Relaxed structures: Fr2Na3I5

In Fr2Na3I5, a fraction x of the I atoms was replaced by Cl. Every composition used one cell of 10 atoms with 5 of these sites, and the atoms and the lattice relaxed.

Fr2Na3I5 (C2/m), relaxed in HISS:
{"group": "C2/m", "cell": {"a": 17.414, "b": 5.023, "c": 12.425, "beta": 124.69}, "sites": [["Fr", "4i", 0.1739, 0, 0.7684], ["I", "2d", 0, 0.5, 0.5], ["I", "4i", 0.0772, 0.5, 0.9114], ["I", "4i", 0.1892, 0, 0.3152], ["Na", "2a", 0, 0, 0], ["Na", "4i", 0.1152, 0.5, 0.3768]]}

Fr2Na3I5 (C2/m), relaxed in HSE06:
{"group": "C2/m", "cell": {"a": 17.482, "b": 5.058, "c": 12.489, "beta": 124.56}, "sites": [["Fr", "4i", 0.1742, 0, 0.7681], ["I", "2d", 0, 0.5, 0.5], ["I", "4i", 0.0773, 0.5, 0.9116], ["I", "4i", 0.1881, 0, 0.316], ["Na", "2a", 0, 0, 0], ["Na", "4i", 0.1147, 0.5, 0.3763]]}

Fr2Na3I3Cl2 (Cm), relaxed in r2SCAN:
{"group": "Cm", "cell": {"a": 16.324, "b": 4.979, "c": 11.582, "beta": 123.5}, "sites": [["Cl", "2a", 0.0807, 0.5, 0.9073], ["Cl", "2a", 0.4972, 0, 0.5002], ["Fr", "2a", 0.1544, 0, 0.7526], ["Fr", "2a", 0.3282, 0.5, 0.2414], ["I", "2a", 0.1813, 0, 0.3175], ["I", "2a", 0.3189, 0.5, 0.6853], ["I", "2a", 0.4169, 0, 0.0753], ["Na", "2a", 0.0096, 0, 0.9933], ["Na", "2a", 0.1029, 0.5, 0.3832], ["Na", "2a", 0.4098, 0, 0.6439]]}

Fr2Na3I3Cl2 (Cm), relaxed in HSE06:
{"group": "Cm", "cell": {"a": 16.416, "b": 4.999, "c": 11.654, "beta": 123.42}, "sites": [["Cl", "2a", 0.0808, 0.5, 0.9059], ["Cl", "2a", 0.4982, 0, 0.5012], ["Fr", "2a", 0.1561, 0, 0.7536], ["Fr", "2a", 0.327, 0.5, 0.2409], ["I", "2a", 0.1806, 0, 0.3162], ["I", "2a", 0.3194, 0.5, 0.6847], ["I", "2a", 0.4162, 0, 0.0766], ["Na", "2a", 0.008, 0, 0.9934], ["Na", "2a", 0.1026, 0.5, 0.3824], ["Na", "2a", 0.4112, 0, 0.6452]]}

Fr2Na3I2Cl3 (Cm), relaxed in r2SCAN:
{"group": "Cm", "cell": {"a": 16.25, "b": 4.722, "c": 11.071, "beta": 119.45}, "sites": [["Cl", "2a", 0.0032, 0.5, 0.5021], ["Cl", "2a", 0.0893, 0.5, 0.927], ["Cl", "2a", 0.1538, 0, 0.2884], ["Fr", "2a", 0.1635, 0, 0.7487], ["Fr", "2a", 0.3172, 0.5, 0.2684], ["I", "2a", 0.3151, 0.5, 0.6482], ["I", "2a", 0.4055, 0, 0.0708], ["Na", "2a", 0.0187, 0, 0.0151], ["Na", "2a", 0.0978, 0.5, 0.3535], ["Na", "2a", 0.4359, 0, 0.6777]]}

Fr2Na3I2Cl3 (Cm), relaxed in HISS:
{"group": "Cm", "cell": {"a": 16.231, "b": 4.72, "c": 11.077, "beta": 119.46}, "sites": [["Cl", "2a", 0.0036, 0.5, 0.5029], ["Cl", "2a", 0.0888, 0.5, 0.925], ["Cl", "2a", 0.1548, 0, 0.2873], ["Fr", "2a", 0.164, 0, 0.7496], ["Fr", "2a", 0.3175, 0.5, 0.2683], ["I", "2a", 0.3138, 0.5, 0.6491], ["I", "2a", 0.4052, 0, 0.0717], ["Na", "2a", 0.019, 0, 0.0154], ["Na", "2a", 0.0984, 0.5, 0.3539], ["Na", "2a", 0.435, 0, 0.6768]]}

Fr2Na3I2Cl3 (Cm), relaxed in HSE06:
{"group": "Cm", "cell": {"a": 16.33, "b": 4.748, "c": 11.142, "beta": 119.14}, "sites": [["Cl", "2a", 0.3473, 0.5, 0.7131], ["Cl", "2a", 0.4114, 0, 0.0748], ["Cl", "2a", 0.4957, 0, 0.4962], ["Fr", "2a", 0.1827, 0, 0.7313], ["Fr", "2a", 0.3348, 0.5, 0.2506], ["I", "2a", 0.095, 0.5, 0.9286], ["I", "2a", 0.1849, 0, 0.3533], ["Na", "2a", 0.0639, 0.5, 0.3214], ["Na", "2a", 0.4034, 0, 0.6476], ["Na", "2a", 0.4809, 0.5, 0.983]]}

Fr2Na3ICl4 (Cm), relaxed in r2SCAN (doubtful: this method may have relaxed the cell to another structure than the given one):
{"group": "Cm", "cell": {"a": 15.855, "b": 4.649, "c": 10.924, "beta": 121.52}, "sites": [["Cl", "2a", 0.0851, 0.5, 0.9171], ["Cl", "2a", 0.3406, 0.5, 0.7142], ["Cl", "2a", 0.417, 0, 0.0702], ["Cl", "2a", 0.4928, 0, 0.4997], ["Fr", "2a", 0.1767, 0, 0.7508], ["Fr", "2a", 0.3274, 0.5, 0.2245], ["I", "2a", 0.185, 0, 0.3376], ["Na", "2a", 0.0002, 0, 0.9881], ["Na", "2a", 0.0703, 0.5, 0.3383], ["Na", "2a", 0.4049, 0, 0.6596]]}

Fr2Na3ICl4 (Cm), relaxed in HSE06 (doubtful: this method may have relaxed the cell to another structure than the given one):
{"group": "Cm", "cell": {"a": 15.905, "b": 4.684, "c": 11.017, "beta": 121.26}, "sites": [["Cl", "2a", 0.0865, 0.5, 0.9173], ["Cl", "2a", 0.343, 0.5, 0.7152], ["Cl", "2a", 0.4143, 0, 0.0715], ["Cl", "2a", 0.4937, 0, 0.4998], ["Fr", "2a", 0.1773, 0, 0.7499], ["Fr", "2a", 0.3262, 0.5, 0.2268], ["I", "2a", 0.1835, 0, 0.3362], ["Na", "2a", 0.0683, 0.5, 0.335], ["Na", "2a", 0.4075, 0, 0.6614], ["Na", "2a", 0.4997, 0.5, 0.9869]]}

Fr2Na3Cl5 (C2/m), relaxed in HISS:
{"group": "C2/m", "cell": {"a": 15.409, "b": 4.488, "c": 10.942, "beta": 124.68}, "sites": [["Cl", "2d", 0, 0.5, 0.5], ["Cl", "4i", 0.0702, 0.5, 0.9067], ["Cl", "4i", 0.1874, 0, 0.3213], ["Fr", "4i", 0.1761, 0, 0.7705], ["Na", "2a", 0, 0, 0], ["Na", "4i", 0.1163, 0.5, 0.3786]]}
